Relaxed crystal structures

Ba2GeSe4 (P21/m), relaxed in r2SCAN:
{"group": "P2_1/m", "cell": {"a": 7.108, "b": 7.142, "c": 9.201, "beta": 108.81}, "sites": [["Ba", "2e", 0.2168, 0.25, 0.0478], ["Ba", "2e", 0.2795, 0.25, 0.5735], ["Ge", "2e", 0.7895, 0.25, 0.2087], ["Se", "2e", 0.5868, 0.25, 0.3676], ["Se", "2e", 0.6279, 0.25, 0.9406], ["Se", "4f", 0.0051, 0.5075, 0.2702]]}

Ba(SCN)2 (C2/c), relaxed in HSEsol:
{"group": "C2/c", "cell": {"a": 10.35, "b": 6.763, "c": 8.469, "beta": 89.91}, "sites": [["Ba", "4e", 0, 0.1034, 0.25], ["C", "8f", 0.1215, 0.3571, 0.607], ["N", "8f", 0.0636, 0.222, 0.5574], ["S", "8f", 0.2029, 0.4579, 0.178]]}

Ba2ThS4 (Pbam), relaxed in r2SCAN:
{"group": "Pbam", "cell": {"a": 7.762, "b": 12.682, "c": 4.392}, "sites": [["Ba", "4g", 0.0787, 0.3183, 0], ["Th", "2b", 0, 0, 0.5], ["S", "4g", 0.2216, 0.0484, 0], ["S", "4h", 0.1353, 0.8004, 0.5]]}

Ba2ThS4 (I-42d), relaxed in r2SCAN:
{"group": "I-42d", "cell": {"a": 8.938, "c": 9.376}, "sites": [["Th", "4a", 0, 0, 0], ["Ba", "8d", 0.3886, 0.25, 0.125], ["S", "16e", 0.8093, 0.0671, 0.7132]]}

Ba2ThS4 (Cc), no spin, relaxed in r2SCAN:
{"group": "Cc", "cell": {"a": 9.11, "b": 13.228, "c": 7.609, "beta": 123.22}, "sites": [["Ba", "4a", 0, 0.1255, 0], ["Ba", "4a", 0.1909, 0.1931, 0.6192], ["Th", "4a", 0.0435, 0.4449, 0.8589], ["S", "4a", 0.0744, 0.3445, 0.2263], ["S", "4a", 0.2683, 0.0025, 0.9032], ["S", "4a", 0.2885, 0.4326, 0.7369], ["S", "4a", 0.3796, 0.2292, 0.1321]]}

CsBaAsS4 (Pnma), relaxed in r2SCAN:
{"group": "Pnma", "cell": {"a": 12.151, "b": 6.989, "c": 10.055}, "sites": [["Cs", "4c", 0.0739, 0.25, 0.1325], ["Ba", "4c", 0.1507, 0.25, 0.6027], ["As", "4c", 0.3326, 0.25, 0.8831], ["S", "4c", 0.4241, 0.25, 0.0678], ["S", "4c", 0.4385, 0.25, 0.7095], ["S", "8d", 0.2302, 0.5027, 0.8695]]}
